Relaxed structures from a DFT study of AlH2Cp adsorbed on Al-terminated Al3Ti(110)

They can include metastable forms and reference structures, such as a clean host or a free molecule. Learned potentials proposed many of the starting structures, and made any amorphous part.

A slab (Al67C5H7Ti18), relaxed in rev-vdW-DF2 with the first 48 atoms held:
97
Lattice="10.842 0 0 -2.7105 12.9145 0 0 0 25" pbc="T T F"
Al 1.355 2.152 6
Al 4.066 2.152 6
Al 6.776 2.152 6
Al 9.487 2.152 6
Al -1.355 6.457 6
Al 1.355 6.457 6
Al 4.066 6.457 6
Al 6.776 6.457 6
Al -1.355 10.762 6
Al 1.355 10.762 6
Al 4.066 10.762 6
Al 6.776 10.762 6
Al 0 0 7.355
Ti 2.711 0 7.355
Al 5.421 0 7.355
Ti 8.132 0 7.355
Ti 0 4.305 7.355
Al 2.71 4.305 7.355
Ti 5.421 4.305 7.355
Al 8.132 4.305 7.355
Al 0 8.61 7.355
Ti 2.711 8.61 7.355
Al 5.421 8.61 7.355
Ti 8.131 8.61 7.355
Al 1.355 2.152 8.71
Al 4.066 2.152 8.71
Al 6.776 2.152 8.71
Al 9.487 2.152 8.71
Al -1.355 6.457 8.71
Al 1.355 6.457 8.71
Al 4.066 6.457 8.71
Al 6.776 6.457 8.71
Al -1.355 10.762 8.71
Al 1.355 10.762 8.71
Al 4.066 10.762 8.71
Al 6.776 10.762 8.71
Ti 0 0 10.066
Al 2.711 0 10.066
Ti 5.421 0 10.066
Al 8.132 0 10.066
Al 0 4.305 10.066
Ti 2.71 4.305 10.066
Al 5.421 4.305 10.066
Ti 8.132 4.305 10.066
Ti 0 8.61 10.066
Al 2.711 8.61 10.066
Ti 5.421 8.61 10.066
Al 8.131 8.61 10.066
Al 1.354 2.145 11.411
Al 4.067 2.144 11.41
Al 6.779 2.157 11.388
Al 9.484 2.158 11.387
Al -1.355 6.466 11.408
Al 1.356 6.461 11.41
Al 4.065 6.456 11.41
Al 6.776 6.461 11.409
Al -1.354 10.758 11.402
Al 1.354 10.758 11.399
Al 4.066 10.76 11.4
Al 6.777 10.76 11.402
Ti 8.131 0.004 12.769
Ti -0.008 4.31 12.778
Ti 5.431 4.304 12.778
Ti 2.715 8.618 12.779
Ti 8.126 8.622 12.78
Ti 0 12.894 12.756
Al 5.429 0.03 12.935
Al 10.834 0.025 12.937
Al 2.711 4.268 13.019
Al 8.133 4.333 12.954
Al 5.42 8.606 12.958
Al 0 8.652 12.96
Al 6.809 2.167 14.027
Al 9.457 2.167 14.026
Al 4.073 10.763 14.042
Al 6.767 10.764 14.045
Al 1.282 2.192 14.144
Al 4.142 2.196 14.144
Al -1.35 6.467 14.06
Al 1.357 6.464 14.059
Al 4.062 6.462 14.061
Al 6.775 6.464 14.064
Al -1.376 10.799 14.091
Al 1.374 10.8 14.085
Al 2.715 0.37 15.369
H 1.505 1.631 15.804
H 3.924 1.634 15.801
H -1.409 9.331 16.42
H 1.287 9.263 16.395
C 0.681 10.147 16.59
C -0.756 10.185 16.598
C 1.156 11.397 16.997
C -1.159 11.457 17.014
H 2.199 11.681 17.127
H -2.185 11.795 17.155
C 0.021 12.259 17.231
H 2.759 0.229 17.872

A slab (Al67C5H7Ti18), relaxed in rev-vdW-DF2 with the first 48 atoms held:
97
Lattice="10.842 0 0 -2.7105 12.9145 0 0 0 25" pbc="T T F"
Al 1.355 2.152 6
Al 4.066 2.152 6
Al 6.776 2.152 6
Al 9.487 2.152 6
Al -1.355 6.457 6
Al 1.355 6.457 6
Al 4.066 6.457 6
Al 6.776 6.457 6
Al -1.355 10.762 6
Al 1.355 10.762 6
Al 4.066 10.762 6
Al 6.776 10.762 6
Al 0 0 7.355
Ti 2.711 0 7.355
Al 5.421 0 7.355
Ti 8.132 0 7.355
Ti 0 4.305 7.355
Al 2.71 4.305 7.355
Ti 5.421 4.305 7.355
Al 8.132 4.305 7.355
Al 0 8.61 7.355
Ti 2.711 8.61 7.355
Al 5.421 8.61 7.355
Ti 8.131 8.61 7.355
Al 1.355 2.152 8.71
Al 4.066 2.152 8.71
Al 6.776 2.152 8.71
Al 9.487 2.152 8.71
Al -1.355 6.457 8.71
Al 1.355 6.457 8.71
Al 4.066 6.457 8.71
Al 6.776 6.457 8.71
Al -1.355 10.762 8.71
Al 1.355 10.762 8.71
Al 4.066 10.762 8.71
Al 6.776 10.762 8.71
Ti 0 0 10.066
Al 2.711 0 10.066
Ti 5.421 0 10.066
Al 8.132 0 10.066
Al 0 4.305 10.066
Ti 2.71 4.305 10.066
Al 5.421 4.305 10.066
Ti 8.132 4.305 10.066
Ti 0 8.61 10.066
Al 2.711 8.61 10.066
Ti 5.421 8.61 10.066
Al 8.131 8.61 10.066
Al 1.356 2.161 11.408
Al 4.067 2.156 11.41
Al 6.776 2.151 11.41
Al 9.486 2.156 11.41
Al -1.354 6.455 11.403
Al 1.357 6.453 11.402
Al 4.065 6.453 11.4
Al 6.777 6.455 11.399
Al -1.358 10.768 11.387
Al 1.354 10.755 11.41
Al 4.067 10.754 11.411
Al 6.779 10.767 11.388
Ti 2.702 0.006 12.778
Ti 8.142 -0.001 12.778
Ti -0.004 4.317 12.78
Ti 5.428 4.313 12.778
Ti 2.711 8.589 12.756
Ti 8.132 8.614 12.769
Al -0.007 8.636 12.936
Al 5.43 8.639 12.936
Al 0.001 0.028 12.954
Al 2.712 4.347 12.96
Al 8.133 4.301 12.958
Al 2.711 12.878 13.02
Al 6.787 6.458 14.04
Al 9.481 6.459 14.047
Al -1.385 10.777 14.026
Al 6.809 10.777 14.028
Al 1.361 2.162 14.06
Al 4.068 2.16 14.059
Al 6.773 2.157 14.061
Al 9.487 2.159 14.064
Al 1.337 6.495 14.087
Al 4.087 6.494 14.089
Al 1.281 10.803 14.142
Al 4.141 10.805 14.145
Al 2.71 8.98 15.369
H 1.499 10.24 15.802
H 3.919 10.244 15.803
H 1.426 4.967 16.41
H 4.122 5.017 16.405
C 2.04 5.847 16.599
C 3.477 5.875 16.59
C 1.579 7.099 17.012
C 3.894 7.145 17
H 4.924 7.476 17.13
H 0.539 7.391 17.153
C 2.722 7.955 17.231
H 2.709 8.839 17.873

A slab (Al67C5H7Ti18), relaxed in rev-vdW-DF2 with the first 48 atoms held:
97
Lattice="10.842 0 0 -2.7105 12.9145 0 0 0 25" pbc="T T F"
Al 1.355 2.152 6
Al 4.066 2.152 6
Al 6.776 2.152 6
Al 9.487 2.152 6
Al -1.355 6.457 6
Al 1.355 6.457 6
Al 4.066 6.457 6
Al 6.776 6.457 6
Al -1.355 10.762 6
Al 1.355 10.762 6
Al 4.066 10.762 6
Al 6.776 10.762 6
Al 0 0 7.355
Ti 2.711 0 7.355
Al 5.421 0 7.355
Ti 8.132 0 7.355
Ti 0 4.305 7.355
Al 2.71 4.305 7.355
Ti 5.421 4.305 7.355
Al 8.132 4.305 7.355
Al 0 8.61 7.355
Ti 2.711 8.61 7.355
Al 5.421 8.61 7.355
Ti 8.131 8.61 7.355
Al 1.355 2.152 8.71
Al 4.066 2.152 8.71
Al 6.776 2.152 8.71
Al 9.487 2.152 8.71
Al -1.355 6.457 8.71
Al 1.355 6.457 8.71
Al 4.066 6.457 8.71
Al 6.776 6.457 8.71
Al -1.355 10.762 8.71
Al 1.355 10.762 8.71
Al 4.066 10.762 8.71
Al 6.776 10.762 8.71
Ti 0 0 10.066
Al 2.711 0 10.066
Ti 5.421 0 10.066
Al 8.132 0 10.066
Al 0 4.305 10.066
Ti 2.71 4.305 10.066
Al 5.421 4.305 10.066
Ti 8.132 4.305 10.066
Ti 0 8.61 10.066
Al 2.711 8.61 10.066
Ti 5.421 8.61 10.066
Al 8.131 8.61 10.066
Al 6.771 2.146 11.389
Al 1.35 2.164 11.424
Al 4.066 2.152 11.381
Al 9.481 2.153 11.396
Al 1.351 6.446 11.424
Al 4.065 6.457 11.382
Al 6.771 6.464 11.387
Al 9.481 6.456 11.394
Al -1.352 10.763 11.418
Al 1.358 10.759 11.414
Al 4.068 10.762 11.414
Al 6.779 10.766 11.415
Ti -0.037 4.305 12.734
Ti 2.719 0.015 12.791
Ti 8.132 0.012 12.79
Ti 5.411 4.305 12.763
Ti 2.72 8.593 12.792
Ti 8.132 8.599 12.789
Al 2.697 4.306 12.896
Al 8.098 4.303 12.9
Al 0.001 0.026 13.032
Al -0.001 8.583 13.033
Al 5.428 8.634 12.957
Al 2.716 12.892 12.957
Al 4.106 2.148 14.017
Al 6.778 2.151 14.028
Al 4.107 6.461 14.018
Al 6.778 6.458 14.023
Al 9.472 2.206 14.052
Al 9.474 6.401 14.053
Al -1.352 10.764 14.071
Al 1.353 10.762 14.069
Al 4.069 10.76 14.072
Al 6.785 10.762 14.072
Al 1.403 2.154 14.173
Al 1.405 6.459 14.174
Al 0.405 4.307 15.395
H 1.482 2.9 15.769
H 1.488 5.709 15.766
H 7.304 2.993 16.791
H 7.318 5.675 16.787
C 8.187 3.618 16.924
C 8.195 5.041 16.919
C 9.483 3.162 17.148
C 9.495 5.485 17.14
H 9.797 2.127 17.276
C -0.485 4.319 17.261
H -1.022 6.517 17.265
H 0.405 4.317 17.898
